Relaxed structures: F-43m ScAuSn(110) on P42/mnm TiO2(110)

2 cells of ScAuSn(110) on 3 of TiO2(110), with [001] along [1-10]; the film is strained by +0.6% and −2.7% in the plane and +0.7% along its normal. The learned potential PET-MAD placed the film on the substrate, for up to three pairs of terminations. DFT then relaxed up to 6 Å on each side of the interface, with the rest of the substrate held and the rest of the film rigid, and the same atoms of each slab alone.

The interface (20 Au, 72 O, 20 Sc, 20 Sn and 36 Ti atoms), relaxed in r2SCAN+rVV10:
168
Lattice="0 6.4877 0 -8.8722 0 0 0 0 56" pbc="T T F"
O -8.862 6.484 7.223
O -5.905 6.484 7.223
O -2.947 6.484 7.223
Ti -7.375 0.003 8.284
Ti -4.418 0.003 8.284
Ti -1.461 0.003 8.284
O -7.389 2.026 8.35
O -4.431 2.026 8.35
O -1.474 2.026 8.35
O -7.388 4.46 8.356
O -4.43 4.46 8.356
O -1.473 4.46 8.356
Ti -8.869 3.245 8.678
Ti -5.911 3.245 8.678
Ti -2.954 3.245 8.678
O -5.915 0.003 9.761
O -2.957 0.003 9.761
O 0 0.003 9.761
O -5.915 3.242 10.475
O -2.957 3.242 10.475
O 0 3.242 10.475
Ti -8.861 6.487 11.613
Ti -5.903 6.487 11.613
Ti -2.946 6.487 11.613
O -7.394 1.298 11.722
O -4.436 1.298 11.722
O -1.479 1.298 11.722
O -7.394 5.187 11.722
O -4.437 5.187 11.722
O -1.48 5.187 11.722
Ti -7.394 3.243 11.833
Ti -4.437 3.243 11.833
Ti -1.479 3.243 11.833
O -5.915 3.244 13.009
O -2.957 3.244 13.009
O 0 3.244 13.009
O -5.915 0 13.713
O -2.957 0 13.713
O 0 0 13.713
Ti -7.394 0 14.983
Ti -4.436 0 14.983
Ti -1.479 0 14.983
O -7.394 1.974 14.983
O -4.436 1.974 14.983
O -1.479 1.974 14.983
Ti -5.915 3.244 14.983
Ti -2.957 3.244 14.983
Ti 0 3.244 14.983
O -7.394 4.514 14.983
O -4.436 4.514 14.983
O -1.479 4.514 14.983
O -5.915 0 16.253
O -2.957 0 16.253
O 0 0 16.253
O -5.915 3.244 16.957
O -2.957 3.244 16.957
O 0 3.244 16.957
Ti -5.915 0 18.227
Ti -2.957 0 18.227
Ti 0 0 18.227
O -7.394 1.27 18.227
O -4.436 1.27 18.227
O -1.479 1.27 18.227
Ti -7.394 3.244 18.227
Ti -4.436 3.244 18.227
Ti -1.479 3.244 18.227
O -7.394 5.218 18.227
O -4.436 5.218 18.227
O -1.479 5.218 18.227
O -5.915 3.244 19.497
O -2.957 3.244 19.497
O 0 3.244 19.497
O -5.915 0 20.201
O -2.957 0 20.201
O 0 0 20.201
Ti -8.863 3.243 21.438
Ti -2.964 3.244 21.44
Ti -1.477 6.485 21.37
O -7.396 1.968 21.481
O -4.434 1.968 21.482
O -1.479 1.968 21.506
Ti -5.913 3.234 21.502
O -7.387 4.519 21.48
O -4.443 4.519 21.481
O -1.479 4.52 21.495
Ti -7.36 6.481 21.451
Ti -4.467 6.481 21.45
O -5.915 0.013 22.782
O -8.858 6.476 22.751
O -2.972 6.476 22.751
O -5.915 3.235 23.524
O -8.813 3.264 23.467
O -3.016 3.263 23.469
Ti -2.951 0 24.562
Ti -0.005 0 24.562
Ti -1.475 3.245 24.59
Ti -5.914 0.011 24.723
O -1.478 1.27 24.681
Ti -7.41 3.236 24.8
Ti -4.411 3.236 24.806
O -1.478 5.241 24.759
O -7.426 1.254 24.86
O -4.402 1.254 24.86
O -7.407 5.236 24.868
O -4.422 5.236 24.867
O -5.914 3.219 26.06
O -2.853 3.222 26.054
O -0.106 3.221 26.052
Sc -1.477 3.176 27.558
Sn -5.916 0.09 27.765
Sn -1.48 0.078 27.807
Sc -5.916 3.378 27.997
Au -8.161 5.001 28.026
Au -3.671 4.999 28.027
Au -1.48 1.626 30.149
Sc -8.12 0.009 30.152
Sc -3.711 0.009 30.152
Au -5.916 1.644 30.169
Sn -8.178 3.249 30.173
Sn -3.654 3.249 30.173
Sn -5.916 0.037 32.447
Sn -1.48 0.037 32.447
Sc -5.916 3.238 32.447
Sc -1.48 3.238 32.447
Au -8.134 4.878 32.447
Au -3.698 4.878 32.447
Au -5.916 1.635 34.744
Au -1.48 1.635 34.744
Sn -8.134 3.281 34.744
Sn -3.698 3.281 34.744
Sc -8.134 6.481 34.744
Sc -3.698 6.481 34.744
Sn -5.916 0.037 37.041
Sn -1.48 0.037 37.041
Sc -5.916 3.238 37.041
Sc -1.48 3.238 37.041
Au -8.134 4.878 37.041
Au -3.698 4.878 37.041
Au -5.916 1.635 39.338
Au -1.48 1.635 39.338
Sn -8.134 3.281 39.338
Sn -3.698 3.281 39.338
Sc -8.134 6.481 39.338
Sc -3.698 6.481 39.338
Sn -5.916 0.037 41.636
Sn -1.48 0.037 41.636
Sc -5.916 3.238 41.635
Sc -1.48 3.238 41.635
Au -8.134 4.878 41.635
Au -3.698 4.878 41.635
Au -5.916 1.635 43.932
Au -1.48 1.635 43.932
Sn -8.134 3.281 43.933
Sn -3.698 3.281 43.933
Sc -8.134 6.481 43.933
Sc -3.698 6.481 43.933
Sn -5.917 0.013 46.232
Sn -1.481 0.013 46.232
Sc -5.915 3.238 46.245
Sc -1.479 3.238 46.245
Au -8.134 4.841 46.222
Au -3.697 4.841 46.222
Sc -8.135 0.037 48.442
Sc -3.699 0.037 48.442
Au -5.917 1.754 48.476
Au -1.48 1.754 48.476
Sn -8.139 3.428 48.775
Sn -3.702 3.428 48.775

The strained slab of F-43m ScAuSn(110) alone (20 Au, 20 Sc and 20 Sn atoms), relaxed in r2SCAN+rVV10:
60
Lattice="0 6.4877 0 -8.8722 0 0 0 0 34.56" pbc="T T F"
Sn -5.92 0.188 6.726
Sn -1.484 0.187 6.726
Sc -5.92 3.291 7.034
Sc -1.483 3.291 7.034
Au -8.138 4.987 7.078
Au -3.701 4.987 7.078
Sc -8.137 0.001 9.242
Sc -3.701 0.001 9.242
Sn -8.137 3.253 9.242
Sn -3.701 3.253 9.242
Au -5.919 1.635 9.258
Au -1.483 1.635 9.257
Sn -5.919 0.028 11.537
Sn -1.483 0.028 11.537
Sc -5.919 3.229 11.537
Sc -1.483 3.229 11.537
Au -8.137 4.869 11.537
Au -3.701 4.869 11.537
Au -5.919 1.626 13.835
Au -1.483 1.626 13.835
Sn -8.137 3.272 13.835
Sn -3.701 3.272 13.835
Sc -8.137 6.473 13.835
Sc -3.701 6.473 13.835
Sn -5.919 0.028 16.132
Sn -1.483 0.028 16.132
Sc -5.919 3.229 16.132
Sc -1.483 3.229 16.132
Au -8.137 4.869 16.132
Au -3.701 4.869 16.132
Au -5.919 1.626 18.429
Au -1.483 1.626 18.429
Sn -8.137 3.272 18.429
Sn -3.701 3.272 18.429
Sc -8.137 6.473 18.429
Sc -3.701 6.473 18.429
Sn -5.919 0.028 20.726
Sn -1.483 0.028 20.726
Sc -5.919 3.229 20.726
Sc -1.483 3.229 20.726
Au -8.137 4.869 20.726
Au -3.701 4.869 20.726
Au -5.919 1.626 23.023
Au -1.483 1.626 23.023
Sn -8.137 3.272 23.023
Sn -3.701 3.272 23.023
Sc -8.137 6.473 23.023
Sc -3.701 6.473 23.023
Sn -5.92 0.004 25.323
Sn -1.484 0.004 25.323
Sc -5.918 3.229 25.336
Sc -1.482 3.229 25.336
Au -8.137 4.832 25.312
Au -3.7 4.832 25.312
Sc -8.138 0.028 27.533
Sc -3.702 0.028 27.533
Au -5.92 1.745 27.567
Au -1.484 1.745 27.567
Sn -8.142 3.419 27.866
Sn -3.705 3.419 27.866
